Relaxed surfaces of Co2Cu2Te5Se (Pmmn)

Miller indices refer to the conventional cell with roughly a = 7.8 Å, b = 8.6 Å, c = 6.6 Å. A slab's termination, or an adsorbate's site, needn't be the most stable one. Unless it was free, the lattice is the bulk crystal's, which may come from another functional.

A (011) slab (8 Co, 8 Cu, 4 Se and 20 Te atoms, net moment 1.9 μB), relaxed in r2SCAN with the first 20 atoms held:
40
Lattice="7.7993 0 0 0 10.9453 0 0 0 24.5466" pbc="T T F"
Te 0.113 2.923 5.752
Te 3.787 2.923 5.752
Cu 4.104 5.16 6.599
Cu 7.595 5.16 6.599
Te 5.849 0.528 7.252
Se 1.95 0.488 7.436
Co 1.95 2.9 7.642
Co 5.849 3.134 7.595
Te 1.95 5.577 7.748
Se 5.849 5.606 7.944
Cu 0.067 10.622 8.524
Cu 3.832 10.622 8.524
Te 3.912 2.765 9.207
Te 7.787 2.765 9.207
Te 0.012 8.069 9.431
Te 3.888 8.069 9.431
Co 5.849 6.535 10.126
Co 1.95 6.568 10.216
Te 3.912 5.034 10.911
Te 7.787 5.034 10.911
Te 3.906 10.276 11.218
Te 7.793 10.276 11.218
Cu 4.055 2.287 11.685
Cu 7.644 2.287 11.685
Se 1.95 7.521 12.514
Te 5.849 7.421 12.625
Co 1.95 9.956 12.823
Co 5.849 10.001 12.844
Te 1.95 1.665 12.92
Se 5.849 1.535 12.964
Cu 0.206 6.228 13.448
Cu 3.694 6.228 13.448
Te 0.011 9.757 14.541
Te 3.888 9.757 14.541
Co 5.849 2.717 14.994
Co 1.95 2.691 15.152
Te 0.022 4.414 15.224
Te 3.877 4.414 15.224
Te 0.015 1.303 15.999
Te 3.885 1.303 15.999

A (011) slab with O added as an adsorbate (8 Co, 8 Cu, 1 O, 4 Se and 20 Te atoms, net moment 3.7 μB), relaxed in r2SCAN with the first 20 atoms held:
41
Lattice="7.7993 0 0 0 10.9453 0 0 0 24.5466" pbc="T T F"
Te 0.006 1.321 6.023
Te 3.894 1.321 6.023
Co 1.95 2.716 6.832
Te 0.024 4.448 6.798
Te 3.876 4.448 6.798
Co 5.849 2.746 7.032
Te 0 9.805 7.552
Te 3.9 9.805 7.552
Cu 0.179 6.278 8.577
Cu 3.721 6.278 8.577
Te 1.95 1.682 9.034
Se 5.849 1.589 9.081
Co 5.849 10.099 9.244
Co 1.95 10.003 9.251
Se 1.95 7.528 9.532
Te 5.849 7.475 9.461
Cu 4.052 2.549 10.189
Cu 7.646 2.549 10.189
Te 0.012 10.338 10.911
Te 3.888 10.338 10.911
Te 3.915 5.052 11.042
Te 7.784 5.052 11.042
Co 1.95 6.577 11.791
Co 5.849 6.554 11.875
Te 0.013 8.069 12.633
Te 3.887 8.069 12.633
Te 0.049 2.679 12.892
Te 3.85 2.679 12.892
Cu 0.087 10.744 13.487
Cu 3.813 10.744 13.487
Se 5.849 5.643 14.152
Te 1.95 5.781 14.249
Co 5.849 3.255 14.431
Co 1.95 2.958 14.485
Se 1.95 0.548 14.66
Te 5.849 10.779 14.942
Cu 3.97 4.673 15.08
Cu 7.729 4.673 15.08
O 5.849 1.751 15.406
Te 0.576 3.045 16.797
Te 3.323 3.045 16.797

A (011) slab with O added as an adsorbate (8 Co, 8 Cu, 1 O, 4 Se and 20 Te atoms, net moment 2.7 μB), relaxed in r2SCAN with the first 20 atoms held:
41
Lattice="7.7993 0 0 0 10.9453 0 0 0 24.5466" pbc="T T F"
Te 0.006 1.321 6.023
Te 3.894 1.321 6.023
Co 1.95 2.716 6.832
Te 0.024 4.448 6.798
Te 3.876 4.448 6.798
Co 5.849 2.746 7.032
Te 0 9.805 7.552
Te 3.9 9.805 7.552
Cu 0.179 6.278 8.577
Cu 3.721 6.278 8.577
Te 1.95 1.682 9.034
Se 5.849 1.589 9.081
Co 5.849 10.099 9.244
Co 1.95 10.003 9.251
Se 1.95 7.528 9.532
Te 5.849 7.475 9.461
Cu 4.052 2.549 10.189
Cu 7.646 2.549 10.189
Te 0.012 10.338 10.911
Te 3.888 10.338 10.911
Te 0.009 5.048 11.054
Te 3.893 5.048 11.055
Co 1.95 6.616 11.805
Co 5.851 6.527 11.871
Te 3.908 8.06 12.62
Te 7.797 8.059 12.62
Te 0.034 2.673 12.892
Te 3.864 2.68 12.892
Cu 3.966 10.727 13.59
Cu 7.777 10.723 13.569
O 5.873 10.705 13.878
Se 5.851 5.615 14.132
Te 1.948 6.012 14.343
Co 5.848 3.203 14.408
Se 1.965 0.359 14.591
Co 1.949 2.786 14.601
Cu 0.021 4.612 14.879
Cu 3.88 4.62 14.879
Te 5.832 0.994 15.489
Te 0.231 2.847 16.58
Te 3.661 2.869 16.591

A (011) slab (8 Co, 8 Cu, 4 Se and 20 Te atoms, net moment 2.2 μB), relaxed in r2SCAN with the first 20 atoms held:
40
Lattice="7.7993 0 0 0 10.9453 0 0 0 24.5466" pbc="T T F"
Te 0.006 1.321 6.023
Te 3.894 1.321 6.023
Co 1.95 2.716 6.832
Te 0.024 4.448 6.798
Te 3.876 4.448 6.798
Co 5.849 2.746 7.032
Te 0 9.805 7.552
Te 3.9 9.805 7.552
Cu 0.179 6.278 8.577
Cu 3.721 6.278 8.577
Te 1.95 1.682 9.034
Se 5.849 1.589 9.081
Co 5.849 10.099 9.244
Co 1.95 10.003 9.251
Se 1.95 7.528 9.532
Te 5.849 7.475 9.461
Cu 4.052 2.549 10.189
Cu 7.646 2.549 10.189
Te 0.012 10.338 10.911
Te 3.888 10.338 10.911
Te 0.008 5.065 11.037
Te 3.891 5.065 11.037
Co 1.95 6.594 11.813
Co 5.849 6.533 11.875
Te 3.905 8.062 12.654
Te 7.794 8.062 12.654
Te 0.062 2.689 12.828
Te 3.837 2.689 12.828
Cu 0.03 10.609 13.543
Cu 3.87 10.609 13.543
Se 5.849 5.477 14.102
Co 5.849 3.094 14.19
Te 1.95 5.733 14.272
Co 1.95 2.856 14.454
Se 1.95 0.442 14.6
Te 5.849 0.616 14.812
Cu 3.97 4.555 15.05
Cu 7.729 4.555 15.05
Te 0.548 2.888 16.718
Te 3.352 2.888 16.718

A (011) slab with OH added as an adsorbate (8 Co, 8 Cu, 1 H, 1 O, 4 Se and 20 Te atoms, net moment 3.2 μB), relaxed in r2SCAN with the first 20 atoms held:
42
Lattice="7.7993 0 0 0 10.9453 0 0 0 24.5466" pbc="T T F"
Te 0.006 1.321 6.023
Te 3.894 1.321 6.023
Co 1.95 2.716 6.832
Te 0.024 4.448 6.798
Te 3.876 4.448 6.798
Co 5.849 2.746 7.032
Te 0 9.805 7.552
Te 3.9 9.805 7.552
Cu 0.179 6.278 8.577
Cu 3.721 6.278 8.577
Te 1.95 1.682 9.034
Se 5.849 1.589 9.081
Co 5.849 10.099 9.244
Co 1.95 10.003 9.251
Se 1.95 7.528 9.532
Te 5.849 7.475 9.461
Cu 4.052 2.549 10.189
Cu 7.646 2.549 10.189
Te 0.012 10.338 10.911
Te 3.888 10.338 10.911
Te 0.018 5.025 11.017
Te 3.882 5.025 11.017
Co 5.849 6.511 11.813
Co 1.95 6.6 11.783
Te 0.001 8.024 12.576
Te 3.898 8.024 12.576
Te 0.056 2.613 12.953
Te 3.843 2.613 12.953
Cu 3.963 10.882 13.65
Cu 7.736 10.882 13.65
O 5.849 10.409 13.805
Se 5.849 5.578 14.036
Co 5.849 3.26 14.289
H 5.849 9.565 14.274
Te 1.95 6.091 14.386
Se 1.95 0.34 14.686
Co 1.95 2.841 14.751
Cu 0.036 4.606 14.856
Cu 3.864 4.606 14.856
Te 5.849 1.482 16.038
Te 0.227 3.081 16.82
Te 3.673 3.081 16.82

A (011) slab (8 Co, 8 Cu, 4 Se and 20 Te atoms, net moment 3.6 μB), relaxed in r2SCAN with the first 20 atoms held:
40
Lattice="7.7993 0 0 0 10.9453 0 0 0 24.5466" pbc="T T F"
Te 0.006 1.321 6.023
Te 3.894 1.321 6.023
Co 1.95 2.716 6.832
Te 0.024 4.448 6.798
Te 3.876 4.448 6.798
Co 5.849 2.746 7.032
Te 0 9.805 7.552
Te 3.9 9.805 7.552
Cu 0.179 6.278 8.577
Cu 3.721 6.278 8.577
Te 1.95 1.682 9.034
Se 5.849 1.589 9.081
Co 5.849 10.099 9.244
Co 1.95 10.003 9.251
Se 1.95 7.528 9.532
Te 5.849 7.475 9.461
Cu 4.052 2.549 10.189
Cu 7.646 2.549 10.189
Te 0.012 10.338 10.911
Te 3.888 10.338 10.911
Te 0.024 5.053 11.02
Te 3.875 5.053 11.02
Co 5.849 6.513 11.831
Co 1.95 6.625 11.813
Te 3.918 8.058 12.623
Te 7.781 8.058 12.623
Te 0.086 2.635 12.945
Te 3.814 2.635 12.945
Cu 0.661 0.009 13.248
Cu 3.239 0.009 13.248
Se 5.849 5.556 14.048
Co 5.849 3.224 14.288
Te 1.95 6.113 14.415
Co 1.95 2.84 14.849
Cu 0.048 4.595 14.863
Cu 3.852 4.595 14.863
Se 1.95 0.324 15.095
Te 5.849 1.388 15.984
Te 0.167 3.049 16.821
Te 3.733 3.049 16.821

A (011) slab with OH added as an adsorbate (8 Co, 8 Cu, 1 H, 1 O, 4 Se and 20 Te atoms, net moment 2.2 μB), relaxed in r2SCAN with the first 20 atoms held:
42
Lattice="7.7993 0 0 0 10.9453 0 0 0 24.5466" pbc="T T F"
Te 0.006 1.321 6.023
Te 3.894 1.321 6.023
Co 1.95 2.716 6.832
Te 0.024 4.448 6.798
Te 3.876 4.448 6.798
Co 5.849 2.746 7.032
Te 0 9.805 7.552
Te 3.9 9.805 7.552
Cu 0.179 6.278 8.577
Cu 3.721 6.278 8.577
Te 1.95 1.682 9.034
Se 5.849 1.589 9.081
Co 5.849 10.099 9.244
Co 1.95 10.003 9.251
Se 1.95 7.528 9.532
Te 5.849 7.475 9.461
Cu 4.052 2.549 10.189
Cu 7.646 2.549 10.189
Te 0.012 10.338 10.911
Te 3.888 10.338 10.911
Te 0.027 5.069 11.066
Te 3.875 5.07 11.066
Co 5.85 6.539 11.837
Co 1.951 6.593 11.9
Te 3.915 8.064 12.693
Te 7.785 8.064 12.694
Te 3.91 2.734 12.811
Te 7.791 2.734 12.811
Cu 0.067 10.667 13.53
Cu 3.834 10.666 13.53
Se 5.85 5.545 13.952
Co 1.951 2.903 14.403
Co 5.85 3.175 14.377
Te 1.95 5.478 14.565
Se 1.951 0.506 14.657
Te 5.85 0.555 14.838
Cu 4.272 5.618 15.763
Cu 7.429 5.618 15.764
Te 0.007 3.12 16.114
Te 3.895 3.121 16.115
O 5.851 6.154 16.812
H 5.85 5.857 17.727

A (011) slab (8 Co, 8 Cu, 4 Se and 20 Te atoms, net moment 3 μB), relaxed in r2SCAN with the first 20 atoms held:
40
Lattice="7.7993 0 0 0 10.9453 0 0 0 24.5466" pbc="T T F"
Te 0.113 2.923 5.752
Te 3.787 2.923 5.752
Cu 4.104 5.16 6.599
Cu 7.595 5.16 6.599
Te 5.849 0.528 7.252
Se 1.95 0.488 7.436
Co 1.95 2.9 7.642
Co 5.849 3.134 7.595
Te 1.95 5.577 7.748
Se 5.849 5.606 7.944
Cu 0.067 10.622 8.524
Cu 3.832 10.622 8.524
Te 3.912 2.765 9.207
Te 7.787 2.765 9.207
Te 0.012 8.069 9.431
Te 3.888 8.069 9.431
Co 5.849 6.535 10.126
Co 1.95 6.568 10.216
Te 3.912 5.034 10.911
Te 7.787 5.034 10.911
Te 3.912 10.344 11.142
Te 7.787 10.344 11.142
Se 1.95 7.584 12.502
Te 5.849 7.53 12.597
Te 1.95 1.811 12.675
Co 1.95 10.074 12.739
Se 5.849 1.804 12.827
Co 5.849 10.15 12.766
Cu 4.004 3.392 12.981
Cu 7.695 3.392 12.981
Cu 0.172 6.307 13.412
Cu 3.727 6.307 13.412
Te 0.008 9.908 14.459
Te 3.892 9.908 14.459
Co 1.95 2.814 14.998
Co 5.849 2.793 14.964
Te 0.007 4.553 15.272
Te 3.893 4.553 15.272
Te 0.012 1.365 15.984
Te 3.888 1.365 15.984
